Relaxed structures from a DFT study of interstitial F next to interstitial H in SiO2 (P3221)

They can include metastable forms and reference structures, such as a clean host or a free molecule. Learned potentials proposed many of the starting structures, and made any amorphous part.

A periodic cell (FHO96Si48), relaxed in HSE06:
146
Lattice="-12.2981 4.2602 0 -2.4596 -12.7805 0 7.3788 4.2602 10.8321" pbc="T T T"
Si -6.221 -10.536 0.019
Si -3.592 -6.279 0.042
Si -8.56 -6.245 0.016
Si -1.197 -2.098 0
Si -6.097 -1.987 0.024
Si -13.375 -6.812 0.233
O -7.079 -6.021 0.605
O -9.551 -1.837 0.605
O -7.148 2.57 0.631
O -2.166 -5.994 0.729
O -4.658 -1.706 0.678
O -12.097 2.335 0.744
O -2.477 -10.573 0.808
O -12.04 -6.104 0.808
O -4.935 -10.1 0.854
F -13.315 -8.23 0.97
O -2.256 -2.635 1.081
O -4.795 1.604 1.071
O -9.579 1.822 1.09
O -4.635 -6.766 1.169
O -9.522 -6.706 1.223
O -12.011 -2.531 1.169
O -7.099 -2.457 1.197
Si -3.745 -10.639 1.772
Si -6.098 -6.515 1.789
Si -8.57 -2.265 1.814
Si -3.642 -2.268 1.794
Si -10.986 1.979 1.843
Si -6.182 1.985 1.778
Si -10.957 -6.535 1.933
Si -1.143 -6.52 1.859
O -1.616 0.667 2.35
O -6.648 -7.884 2.425
O -6.769 0.64 2.428
O -1.665 -7.895 2.501
O -9.055 -3.648 2.474
O -4.205 -3.616 2.459
O -11.378 0.56 2.511
O -11.345 -7.922 2.652
O -3.438 -1.146 2.93
O -6 3.085 2.939
O -3.541 -9.664 3.032
O -10.923 -5.369 3.046
O -6.044 -5.398 2.952
O -1.003 -5.413 3.018
O 1.43 -1.205 3.043
O -8.578 -1.139 2.97
Si -2.511 0.021 3.532
Si -7.552 -8.538 3.584
Si -2.607 -8.516 3.649
Si -5.118 -4.261 3.614
Si -7.643 0.002 3.616
Si -0.06 -4.273 3.652
Si -9.955 -4.248 3.67
Si -9.973 4.238 3.673
O -3.57 -7.378 4.25
O -1.003 -3.102 4.228
O -3.466 1.142 4.185
O 1.37 1.161 4.222
O -8.505 -7.43 4.259
O -6.05 -3.13 4.276
O -8.561 1.129 4.305
O -10.835 -3.093 4.359
O -6.662 -0.626 4.731
O -1.549 -0.579 4.682
O -4.126 3.627 4.72
O -1.683 -9.132 4.818
O -9.002 -4.901 4.791
O -4.165 -4.884 4.756
O 0.825 -4.868 4.86
O -9.154 3.631 4.92
Si -3.594 2.248 5.349
Si -8.537 -6.307 5.416
Si -3.62 -6.253 5.398
Si -6.101 -1.977 5.4
Si -1.093 -1.964 5.365
Si 1.297 2.247 5.417
Si 1.347 -6.239 5.519
Si -8.584 2.24 5.475
O -7.063 -6.112 6.025
O -2.144 -6.031 5.995
O -4.632 -1.687 5.998
O -7.089 2.521 6.004
O -2.164 2.5 6.04
O 0.336 -1.756 6.075
O 2.746 2.475 6.079
O -9.53 -1.713 6.226
O -2.158 -2.422 6.484
O -4.625 1.729 6.479
O -4.587 -6.753 6.587
O 0.301 -6.743 6.638
O -7.057 -2.471 6.597
O 0.286 1.728 6.566
O -7.085 6.013 6.587
O 2.776 -2.541 6.683
Si -3.615 -2.228 7.129
Si -6.067 2.009 7.132
Si -6.057 -6.54 7.202
Si -1.185 -6.502 7.202
Si -1.165 2.004 7.201
Si 3.762 2.007 7.24
Si -8.475 -2.258 7.322
Si 1.298 -2.26 7.267
O -4.129 -3.643 7.698
O -6.636 0.64 7.752
O -1.694 -7.878 7.86
O -8.978 -3.66 7.924
O 0.729 -3.615 7.918
O -1.71 0.645 7.872
O 3.247 0.644 7.92
O -4.076 4.864 7.88
O -6.025 -5.372 8.312
O -1.201 -5.344 8.322
O -3.537 -1.164 8.346
O -5.959 3.095 8.317
O 1.364 -1.122 8.406
O -1.094 3.127 8.352
O 3.848 3.153 8.374
O 3.973 -5.46 8.536
Si -5.039 -4.238 8.888
Si -0.265 -4.243 9.022
Si -7.408 0.023 9.023
Si -2.621 -0.022 9.013
Si -5.044 4.229 8.998
Si -0.165 4.262 9.009
Si 2.351 -8.533 9.058
Si 2.316 -0.005 9.063
O -5.908 -3.031 9.523
O -5.998 5.356 9.628
O 1.462 -7.361 9.703
O -1.183 -3.096 9.679
O -3.642 1.047 9.686
O 1.38 1.114 9.74
O -1.106 5.383 9.664
O 3.938 -3.169 9.752
H -5.353 -0.106 9.87
O -4.083 -4.872 10.018
O -6.228 -0.473 10.05
O 0.597 -4.929 10.187
O 3.267 -0.664 10.185
O -1.698 -0.606 10.193
O -4.143 3.579 10.166
O 0.764 3.626 10.16
O 5.707 3.572 10.215
Si -3.641 2.209 10.83
Si -1.19 6.556 10.767

A periodic cell (FHO96Si48, charge +1, net moment 1 μB), relaxed in HSE06:
146
Lattice="-12.2981 4.2602 0 -2.4596 -12.7805 0 7.3788 4.2602 10.8321" pbc="T T T"
Si -6.038 -10.481 0.007
Si -8.528 -6.264 0.016
Si -11.023 -2.053 0.002
Si -6.074 -2.003 0
Si -8.505 2.25 0.01
O -12.033 -6.198 0.591
O -4.62 -1.765 0.649
O -12.017 2.42 0.617
O -7.052 2.496 0.644
O -4.577 -10.205 0.667
O -2.187 -6.057 0.673
O -7.101 -5.982 0.699
O -9.579 -1.792 0.654
O -9.548 -6.804 1.146
O -4.644 -6.771 1.146
O -2.165 -2.603 1.127
O -7.096 -2.486 1.149
O -12.039 -2.571 1.156
O -9.531 1.813 1.163
O -4.577 1.803 1.17
O -2.069 -10.233 1.493
H -1.78 -9.324 1.81
Si -10.999 -6.575 1.788
Si -6.074 -6.493 1.833
Si -1.169 -6.525 1.821
Si -8.544 -2.254 1.805
Si -3.583 -2.235 1.787
Si -11.002 1.995 1.792
Si -6.044 2.009 1.809
Si -3.686 -10.513 1.95
O -11.465 0.597 2.444
O -6.56 0.626 2.449
O -11.51 -7.926 2.486
O -6.595 -7.866 2.487
O -1.722 -7.92 2.506
O -9.057 -3.63 2.464
O -4.121 -3.553 2.526
O -1.481 0.788 2.482
O -3.387 -1.03 2.842
O -10.964 -5.382 2.872
O -8.457 -1.119 2.946
O 1.327 -1.118 2.932
O -5.941 -5.382 2.993
O -1.065 -5.416 2.975
O -5.989 3.126 2.966
O -3.777 -9.422 3.121
Si -7.531 -8.513 3.629
Si -10.025 -4.272 3.578
Si -0.113 -4.268 3.599
Si -5.082 -4.19 3.644
Si -7.522 0.018 3.596
Si -2.475 0.071 3.561
Si -10.027 4.253 3.623
Si -2.692 -8.396 3.751
O -10.988 -3.154 4.227
O -6.078 -3.074 4.234
O -1.036 -3.105 4.215
O -8.469 1.162 4.218
O -3.439 1.183 4.207
O 1.347 1.172 4.228
O -8.489 -7.397 4.278
O -3.49 -7.149 4.304
O -9.114 -4.91 4.744
O -1.546 -0.577 4.699
O -1.768 -9.133 4.829
O 0.796 -4.9 4.766
O -6.605 -0.585 4.784
O -9.131 3.625 4.801
O -4.137 3.645 4.788
O -4.173 -4.724 4.872
Si -8.578 -6.266 5.42
Si 1.276 -6.3 5.395
Si -6.1 -1.975 5.414
Si -1.061 -1.964 5.351
Si -8.538 2.254 5.403
Si -3.598 2.259 5.401
Si 1.262 2.253 5.427
Si -3.613 -6.085 5.506
O -9.558 -1.85 6.027
O -4.622 -1.792 6.039
O 0.388 -1.762 6.011
O -7.07 2.515 6.007
O 2.72 2.507 6.048
O -7.123 -6.018 6.075
O -2.173 2.521 6.099
O -2.17 -5.871 6.169
O -2.09 -2.403 6.506
O -4.628 1.691 6.503
O 0.263 -6.771 6.557
O -4.627 -6.694 6.598
O -7.083 -2.477 6.587
O 2.809 -2.535 6.597
O 0.273 1.725 6.582
O -7.117 6.04 6.588
Si -3.545 -2.248 7.14
Si -6.099 -6.508 7.213
Si -8.555 -2.281 7.207
Si 1.344 -2.269 7.209
Si -6.072 1.981 7.154
Si -1.171 1.99 7.245
Si 3.724 2.031 7.22
Si -1.154 -6.492 7.261
O -3.914 -3.72 7.744
O -1.717 -7.879 7.849
O 0.786 -3.64 7.842
O -6.627 0.617 7.807
O -9.012 -3.659 7.901
O -1.706 0.608 7.873
O 3.225 0.653 7.878
O -4.098 4.898 7.895
O 3.771 -5.385 8.334
O -5.976 -5.342 8.347
O -5.961 3.092 8.314
O 3.779 3.183 8.349
O -3.536 -1.197 8.365
O 1.393 -1.151 8.371
O -1.077 3.1 8.408
O -1.02 -5.432 8.466
Si -4.859 -4.338 8.871
Si 2.307 -8.528 9.032
Si -0.1 -4.246 9.042
Si -7.559 -0.006 8.958
Si -2.626 -0.034 9.028
Si 2.308 -0.001 9.028
Si -5.058 4.223 9.005
Si -0.145 4.254 9.03
O -5.658 -2.898 9.256
O -6.02 5.347 9.628
O 1.441 -7.345 9.697
O -1.04 -3.109 9.681
O 3.849 -3.14 9.677
O -3.585 1.081 9.68
O 1.365 1.121 9.689
O -1.082 5.39 9.688
O -6.605 -0.7 10.071
O -4.087 -4.881 10.152
O 0.857 -4.831 10.201
O -1.701 -0.641 10.198
O 3.252 -0.633 10.176
O -4.165 3.583 10.185
O 0.812 3.642 10.172
O 5.642 3.552 10.185
F -6.993 -3.409 10.773
Si -6.12 -2.043 10.79
Si 3.747 -2.014 10.826
Si 6.204 2.182 10.804

A periodic cell (FHO96Si48, charge -2), relaxed in HSE06:
146
Lattice="-12.2981 4.2602 0 -2.4596 -12.7805 0 7.3788 4.2602 10.8321" pbc="T T T"
Si -8.554 -6.276 0.003
Si -11.002 -1.986 0.005
Si -6.033 -2.042 0.039
Si -8.511 2.25 0.029
Si -1.332 -2.071 0.124
O -2.169 -6.073 0.608
O -12.074 -5.969 0.638
O -9.546 -1.734 0.64
O -12.096 2.505 0.61
O -4.666 -10.235 0.672
O -7.119 -6.043 0.687
O -7.09 2.486 0.731
O -4.624 -1.912 0.774
O -2.186 -11.061 1.129
O -9.607 -6.742 1.128
O -4.635 -6.721 1.149
O -7.107 -2.548 1.139
O -4.609 1.719 1.126
O -9.602 1.787 1.12
O -12.003 -2.463 1.177
O -2.121 -2.708 1.421
Si -11.067 2.043 1.745
Si -3.642 -10.786 1.765
Si -11.058 -6.482 1.778
Si -6.083 -6.533 1.82
Si -1.176 -6.506 1.795
Si -8.543 -2.263 1.788
Si -6.02 1.967 1.818
Si -3.593 -2.332 1.936
O -11.558 -7.869 2.42
O -9.099 -3.633 2.415
O 0.732 -3.601 2.402
O -6.55 -7.932 2.458
O -1.653 -7.888 2.463
O -6.552 0.593 2.474
O -1.692 0.644 2.472
O -4.152 -3.665 2.651
O -3.505 -9.673 2.937
O -10.967 -5.372 2.943
O -1.163 -5.354 2.919
O -8.443 -1.146 2.943
O 1.335 -1.106 2.921
O -6.039 -5.43 2.993
O -3.546 -1.14 3.034
O -5.938 3.078 2.991
Si -0.217 -4.213 3.546
Si -7.493 -8.533 3.621
Si -2.596 -8.536 3.601
Si -10.009 -4.252 3.598
Si -7.506 -0.024 3.615
Si -2.607 0.019 3.628
Si -10.006 4.265 3.586
Si -5.14 -4.315 3.727
O -8.426 -7.381 4.227
O -3.549 -7.404 4.232
O -10.924 -3.103 4.243
O -1.121 -3.076 4.24
O -8.439 1.119 4.25
O -3.537 1.146 4.309
O 1.402 1.142 4.288
O -6.102 -3.192 4.356
O -9.041 -4.902 4.697
O 0.718 -4.851 4.675
O -9.05 3.604 4.701
O -1.678 -9.147 4.774
O -6.577 -0.653 4.767
O -1.637 -0.568 4.78
O -4.114 3.648 4.804
O -4.263 -4.978 4.905
Si -8.551 -6.264 5.403
Si 1.3 -6.189 5.355
Si -1.143 -1.964 5.402
Si -8.53 2.251 5.393
Si 1.335 2.273 5.443
Si -3.704 -6.379 5.47
Si -6.145 -2.031 5.478
Si -3.615 2.269 5.461
O -9.533 -1.513 5.867
O -7.092 -6.013 6.043
O 0.314 -1.763 6.049
O -2.273 -6.107 6.145
O -4.67 -1.814 6.097
O -7.082 2.501 6.051
O -2.171 2.52 6.125
O 2.752 2.559 6.108
O -4.738 -6.992 6.538
O 0.259 -6.649 6.491
O -7.142 5.965 6.468
O 2.761 -2.484 6.558
O -7.177 -2.434 6.627
O -2.155 -2.435 6.559
O -4.635 1.778 6.61
O 0.295 1.757 6.568
Si -8.716 -2.187 7.119
Si -6.141 -6.546 7.231
Si -1.149 -6.518 7.231
Si -3.603 -2.24 7.223
Si 1.315 -2.248 7.222
Si -6.105 1.998 7.236
Si -1.13 2.024 7.252
Si 3.806 2.101 7.281
O 2.768 -7.741 7.453
O -6.63 0.61 7.849
O 3.243 0.663 7.836
O -1.585 -7.906 7.922
O -4.004 -3.629 7.901
O 0.789 -3.613 7.883
O -1.66 0.651 7.901
O -4.316 4.939 7.931
O -5.769 -5.453 8.334
O 3.672 -5.296 8.264
O -1.099 -5.366 8.358
O -3.545 -1.097 8.359
O 1.395 -1.114 8.362
O -6.062 3.084 8.419
O -1.006 3.129 8.416
O 3.938 3.149 8.431
F -8.348 -5.325 8.506
Si 2.712 -8.502 9.037
Si -4.955 -4.279 9.025
Si -0.133 -4.274 9.038
Si -7.619 -0.023 8.966
Si -2.603 0.012 9.038
Si 2.343 0.034 8.995
Si -5.185 4.258 9.099
Si -0.055 4.252 9.077
H 3.776 -7.538 9.541
O 1.411 -7.411 9.6
O 3.796 -3.118 9.65
O -5.901 -3.154 9.654
O -1.076 -3.126 9.677
O -3.547 1.124 9.709
O 1.388 1.137 9.677
O -1.008 5.383 9.716
O 6.128 0.956 9.897
O -6.695 -0.697 10.105
O -4.034 -4.873 10.206
O 0.76 -4.912 10.199
O -1.666 -0.63 10.179
O 3.253 -0.616 10.163
O -4.132 3.625 10.155
O 0.844 3.62 10.254
O 5.202 3.454 10.586
Si 1.322 -6.352 10.747
Si -6.128 -2.04 10.783
Si 3.747 -2.001 10.803

A periodic cell (FHO96Si48, charge +1, net moment 1 μB), relaxed in HSE06:
146
Lattice="-12.2981 4.2602 0 -2.4596 -12.7805 0 7.3788 4.2602 10.8321" pbc="T T T"
Si -6.193 -10.521 0.03
Si -8.551 -6.255 0.001
Si -3.61 -6.286 0.034
Si -6.1 -1.972 0.009
Si -13.382 -6.91 0.237
O -7.074 -6.034 0.598
O -9.542 -1.844 0.601
O -7.127 2.581 0.635
O -2.164 -6.018 0.697
O -4.665 -1.676 0.676
O -2.471 -10.683 0.825
O -12.064 -6.198 0.821
O -4.908 -10.065 0.862
F -13.332 -8.384 0.912
O 0.095 -2.004 0.934
O -9.59 1.882 1.028
O -2.319 -2.682 1.054
O -4.77 1.625 1.084
O -4.633 -6.761 1.185
O -9.517 -6.724 1.204
O -11.998 -2.53 1.163
O -7.089 -2.429 1.198
Si -3.744 -10.651 1.784
Si -6.105 -6.527 1.793
Si -1.143 -6.534 1.822
Si -8.56 -2.259 1.813
Si -3.691 -2.276 1.803
Si -6.162 1.99 1.786
Si -10.939 -6.554 1.927
Si -10.898 2.094 1.88
O -1.655 0.66 2.348
O -6.649 -7.9 2.425
O -4.256 -3.625 2.446
O -6.765 0.64 2.413
O -1.641 -7.881 2.522
O -9.026 -3.644 2.478
O -11.395 0.619 2.465
O -11.317 -7.937 2.668
O -1.01 -5.364 2.942
O -3.431 -1.178 2.945
O -3.493 -9.683 3.038
O -10.911 -5.367 3.015
O -6.079 -5.413 2.961
O -8.599 -1.112 2.955
O -6.005 3.08 2.957
O 1.49 -1.181 3.12
Si -2.534 0.016 3.542
Si -7.547 -8.544 3.594
Si -5.158 -4.27 3.613
Si -7.642 0.013 3.605
Si -2.592 -8.514 3.66
Si -9.94 -4.257 3.656
Si -0.107 -4.271 3.658
Si -9.906 4.282 3.75
O -3.571 -7.38 4.238
O -0.992 -3.076 4.219
O -3.496 1.125 4.197
O -8.497 -7.432 4.269
O -10.831 -3.096 4.33
O -6.076 -3.129 4.276
O -8.562 1.158 4.278
O 1.426 1.197 4.264
O -4.184 -4.885 4.742
O -6.678 -0.62 4.728
O -1.541 -0.565 4.677
O -4.124 3.618 4.731
O -1.666 -9.105 4.841
O -9.011 -4.908 4.794
O 0.887 -4.857 4.766
O -9.098 3.655 4.98
Si -8.529 -6.308 5.423
Si -3.629 -6.25 5.381
Si -6.103 -1.968 5.393
Si -1.085 -1.937 5.376
Si -3.589 2.239 5.36
Si 1.375 -6.242 5.483
Si -8.554 2.231 5.49
Si 1.323 2.288 5.459
O -7.056 -6.099 6.032
O -2.147 -6.005 5.966
O -4.624 -1.673 5.966
O -7.055 2.479 6.008
O -2.142 2.483 6.017
O 0.353 -1.754 6.063
O 2.767 2.528 6.128
O -9.515 -1.722 6.206
O -2.153 -2.422 6.472
O -4.593 1.723 6.516
O -4.577 -6.759 6.58
O 0.294 -6.682 6.586
O -7.041 -2.456 6.608
O 0.307 1.744 6.588
O -7.07 6.011 6.602
O 2.786 -2.558 6.675
Si -3.619 -2.219 7.103
Si -6.046 -6.552 7.196
Si -1.193 -6.483 7.173
Si -6.044 1.983 7.153
Si -1.158 2.007 7.198
Si -8.465 -2.253 7.32
Si 1.312 -2.263 7.263
Si 3.785 2.012 7.268
O -4.147 -3.638 7.65
O -1.686 -7.871 7.82
O -6.619 0.621 7.775
O -8.957 -3.661 7.928
O 0.728 -3.624 7.89
O -1.698 0.645 7.868
O 3.253 0.647 7.927
O -4.07 4.846 7.862
O -5.999 -5.407 8.334
O -1.203 -5.346 8.312
O -3.534 -1.168 8.329
O -5.957 3.084 8.331
O -1.104 3.144 8.337
O 1.373 -1.127 8.4
O 3.903 3.127 8.433
O 3.956 -5.458 8.534
Si -5.022 -4.241 8.856
Si -0.255 -4.249 9.007
Si -7.422 0.02 9.037
Si -2.614 -0.031 9
Si -5.015 4.202 8.987
Si -0.153 4.27 8.977
Si 2.395 -8.529 9.079
Si 2.315 -0.004 9.065
O -5.911 -3.059 9.513
O -5.941 5.346 9.649
O -1.081 5.402 9.644
O 1.513 -7.373 9.745
O 3.903 -3.169 9.737
O -1.171 -3.104 9.664
O -3.637 1.036 9.676
O 1.38 1.117 9.741
H -5.385 -0.134 9.892
O -4.031 -4.838 9.982
O -6.268 -0.469 10.091
O 0.775 3.636 10.128
O 0.616 -4.938 10.162
O 3.262 -0.659 10.192
O -1.698 -0.617 10.183
O -4.115 3.574 10.164
O 5.779 3.567 10.237
Si -1.138 6.589 10.721
Si 6.116 2.123 10.83
Si -3.624 2.192 10.817

A periodic cell (FHO96Si48), relaxed in HSE06:
146
Lattice="-12.2981 4.2602 0 -2.4596 -12.7805 0 7.3788 4.2602 10.8321" pbc="T T T"
Si -6.016 -10.476 0.025
Si -8.536 -6.27 0.027
F -14.461 -7.707 0.136
O -12.074 -6.216 0.624
O -9.575 -1.812 0.645
O -4.621 -1.75 0.65
O -12.012 2.39 0.626
O -7.042 2.532 0.623
O -4.569 -10.198 0.69
O -7.102 -5.997 0.708
O -2.185 -6.038 0.656
O -4.639 -6.764 1.143
O -12.042 -2.569 1.134
O -2.166 -2.591 1.126
O -7.091 -2.491 1.142
O -9.505 1.851 1.142
O -9.56 -6.787 1.157
O -4.58 1.812 1.17
O -2.043 -10.252 1.567
H -1.741 -9.347 1.8
Si -11.028 -6.572 1.783
Si -6.067 -6.498 1.836
Si -1.168 -6.506 1.806
Si -8.541 -2.263 1.798
Si -3.581 -2.224 1.787
Si -10.968 2.003 1.784
Si -6.052 2.031 1.794
Si -3.641 -10.507 1.957
O -11.391 0.593 2.444
O -6.576 0.648 2.433
O -11.472 -7.929 2.524
O -6.582 -7.867 2.503
O -1.732 -7.863 2.522
O -9.048 -3.635 2.466
O -4.122 -3.549 2.513
O -1.493 0.804 2.507
O -3.388 -1.028 2.849
O -10.969 -5.379 2.877
O -1.042 -5.371 2.933
O -8.447 -1.122 2.934
O 1.348 -1.12 2.936
O -5.935 -5.38 2.99
O -5.992 3.139 2.963
O -3.798 -9.404 3.127
Si -7.528 -8.512 3.639
Si -10.026 -4.276 3.576
Si -5.072 -4.19 3.64
Si -0.079 -4.249 3.576
Si -7.514 0.016 3.586
Si -2.48 0.081 3.57
Si -10.007 4.247 3.634
Si -2.7 -8.387 3.74
O -10.982 -3.146 4.217
O -6.068 -3.077 4.229
O -0.993 -3.066 4.164
O -8.471 1.142 4.226
O -3.462 1.173 4.224
O -8.477 -7.391 4.29
O -3.498 -7.156 4.332
O 1.36 1.15 4.258
O -9.114 -4.906 4.746
O -1.556 -0.568 4.713
O -1.755 -9.133 4.801
O 0.79 -4.897 4.766
O -6.581 -0.587 4.76
O -9.116 3.605 4.815
O -4.152 3.633 4.803
O -4.15 -4.723 4.854
Si -1.061 -1.964 5.338
Si -8.563 -6.254 5.429
Si 1.28 -6.297 5.389
Si -6.084 -1.976 5.411
Si -8.537 2.229 5.415
Si -3.603 2.251 5.414
Si 1.273 2.265 5.419
Si -3.609 -6.078 5.521
O -9.555 -1.843 6.015
O -4.612 -1.797 6.038
O 0.383 -1.757 6.013
O -7.07 2.462 6.031
O 2.732 2.523 6.041
O -7.113 -5.999 6.081
O -2.172 2.515 6.101
O -2.154 -5.875 6.163
O -2.091 -2.46 6.456
O -4.62 1.68 6.527
O 0.273 -6.771 6.555
O -4.626 -6.678 6.608
O 2.797 -2.552 6.6
O -7.09 -2.471 6.562
O 0.288 1.762 6.589
O -7.108 6.053 6.595
Si -3.539 -2.31 7.133
Si -6.089 -6.46 7.242
Si -8.55 -2.271 7.199
Si 1.336 -2.267 7.21
Si -6.064 1.952 7.186
Si -1.16 2.008 7.248
Si 3.73 2.048 7.218
Si -1.144 -6.491 7.26
O -3.898 -3.792 7.676
O -1.7 -7.882 7.846
O -9.02 -3.648 7.888
O 0.776 -3.63 7.854
O -6.589 0.596 7.87
O -1.661 0.625 7.888
O 3.229 0.667 7.873
O -4.101 4.928 7.897
O 3.757 -5.365 8.309
O -3.449 -1.219 8.319
O -5.956 3.1 8.309
O 3.777 3.198 8.346
O -5.981 -5.307 8.36
O 1.395 -1.137 8.36
O -1.082 3.128 8.404
O -1.002 -5.443 8.471
Si -4.909 -4.209 8.874
Si 2.318 -8.521 9.031
Si -2.596 -0.053 9.012
Si -7.553 -0.039 9.001
Si 2.312 0.008 9.021
Si -5.046 4.227 8.998
Si -0.143 4.274 9.029
Si -0.097 -4.25 9.056
O -5.602 -2.831 9.261
O -6.019 5.324 9.647
O 1.458 -7.344 9.715
O -1.041 -3.124 9.701
O 3.847 -3.135 9.667
O -3.57 1.056 9.665
O 1.374 1.133 9.683
O -1.066 5.417 9.68
O -4.082 -4.84 10.117
O 0.873 -4.83 10.205
O -6.695 -0.755 10.152
O -1.673 -0.64 10.197
O 3.248 -0.631 10.169
O 5.647 3.533 10.165
O -4.139 3.567 10.158
O 0.807 3.648 10.172
Si -6.115 -2.184 10.685
Si 3.749 -2.015 10.816
Si -3.638 2.187 10.813
Si 6.215 2.178 10.805
Si 1.307 2.265 10.829
Si -1.122 6.574 10.803

A periodic cell (FHO96Si48, charge -1, net moment 1 μB), relaxed in HSE06:
146
Lattice="-12.2981 4.2602 0 -2.4596 -12.7805 0 7.3788 4.2602 10.8321" pbc="T T T"
Si -8.518 -6.288 0
Si -10.989 -2.008 0.026
Si -6.03 -2.027 0.016
Si -8.5 2.236 0.009
Si -1.261 -2.048 0.117
O -4.623 -10.315 0.618
O -2.141 -6.015 0.618
O -12.045 2.526 0.621
O -12.007 -5.966 0.661
O -7.076 -6.026 0.661
O -4.595 -1.861 0.711
O -9.532 -1.763 0.66
O -7.07 2.47 0.697
O -2.148 -11.03 1.149
O -7.073 -2.515 1.15
O -9.569 1.744 1.111
O -4.597 1.695 1.123
O -9.551 -6.746 1.15
O -4.599 -6.701 1.163
O -11.994 -2.479 1.197
O -2.123 -2.614 1.377
Si -3.619 -10.789 1.773
Si -10.996 -6.485 1.806
Si -6.058 -6.512 1.812
Si -1.166 -6.495 1.805
Si -8.515 -2.259 1.808
Si -11.021 2.018 1.752
Si -6.016 1.968 1.808
Si -3.605 -2.288 1.909
O -11.518 -7.867 2.445
O -6.535 -7.914 2.436
O 0.738 -3.616 2.395
O -1.682 -7.873 2.454
O -9.029 -3.636 2.46
O -6.548 0.608 2.487
O -1.661 0.634 2.474
O -4.156 -3.632 2.601
O -3.549 -9.647 2.913
O -1.145 -5.358 2.945
O 1.388 -1.138 2.922
O -10.915 -5.369 2.965
O -6.029 -5.408 2.985
O -8.438 -1.13 2.954
O -3.56 -1.107 3.013
O -5.926 3.099 2.958
Si -7.485 -8.512 3.594
Si -2.629 -8.519 3.588
Si -9.972 -4.241 3.623
Si -0.204 -4.207 3.558
Si -7.509 -0.002 3.626
Si -2.606 0.033 3.626
Si -9.994 4.263 3.586
Si -5.127 -4.285 3.699
O -8.426 -7.356 4.19
O -3.579 -7.394 4.234
O -10.892 -3.078 4.243
O -1.11 -3.06 4.229
O 1.344 1.122 4.228
O -6.089 -3.165 4.335
O -8.445 1.146 4.255
O -3.53 1.179 4.279
O -1.71 -9.158 4.747
O 0.732 -4.829 4.701
O -9.063 3.633 4.742
O -9.055 -4.886 4.775
O -6.595 -0.633 4.791
O -1.662 -0.569 4.79
O -4.116 3.676 4.789
O -4.233 -4.938 4.87
Si -8.551 -6.284 5.4
Si -3.687 -6.337 5.45
Si 1.299 -6.178 5.362
Si -1.153 -1.963 5.407
Si 1.282 2.244 5.387
Si -8.54 2.267 5.411
Si -3.612 2.295 5.439
Si -6.142 -2.02 5.471
O -9.543 -1.53 5.929
O 2.732 2.483 6.015
O -7.099 -6.051 6.056
O -2.234 -6.09 6.089
O -4.676 -1.806 6.103
O 0.3 -1.757 6.064
O -7.091 2.513 6.068
O -2.168 2.537 6.104
O 0.279 -6.678 6.502
O 0.28 1.74 6.547
O -7.154 5.911 6.451
O -4.696 -6.907 6.566
O -7.18 -2.455 6.616
O -2.166 -2.455 6.555
O 2.75 -2.483 6.57
O -4.629 1.804 6.588
Si -6.12 -6.531 7.244
Si -1.153 -6.526 7.203
Si 1.298 -2.266 7.227
Si -3.61 -2.247 7.225
Si -8.676 -2.136 7.159
Si -6.088 2.024 7.232
Si -1.144 2.015 7.235
Si 3.74 1.972 7.179
O 2.827 -7.647 7.669
O 3.19 0.574 7.787
O -1.599 -7.92 7.876
O 0.782 -3.65 7.859
O -4.026 -3.636 7.902
O -6.582 0.633 7.867
O -1.68 0.644 7.883
O -4.246 4.937 7.955
O -1.111 -5.391 8.347
O 3.76 -5.292 8.331
O 3.797 3.054 8.344
O -5.853 -5.405 8.353
F -8.475 -5.317 8.389
O 1.36 -1.165 8.406
O -3.55 -1.112 8.368
O -6.04 3.116 8.412
O -1.014 3.115 8.403
Si 2.488 -8.695 8.937
Si -4.972 -4.27 9.037
Si -0.127 -4.312 9.021
Si -7.545 0.02 9.008
Si -2.6 -0.002 9.036
Si 2.309 -0.003 9
Si -0.066 4.248 9.043
Si -5.14 4.259 9.106
O 1.439 -7.53 9.645
H 4.086 -7.423 9.726
O -1.04 -3.174 9.708
O -5.901 -3.126 9.683
O 3.843 -3.093 9.673
O -3.535 1.107 9.725
O 1.389 1.137 9.665
O -1.009 5.388 9.677
O -6.115 5.263 9.875
O 0.801 -5.002 10.13
O -4.057 -4.886 10.209
O -6.624 -0.652 10.151
O -1.647 -0.659 10.155
O 3.261 -0.598 10.162
O -4.125 3.61 10.184
O 0.849 3.629 10.217
O 5.363 3.537 10.488
Si 1.335 -6.408 10.749
Si -6.064 -2.001 10.824
Si 3.776 -1.969 10.819
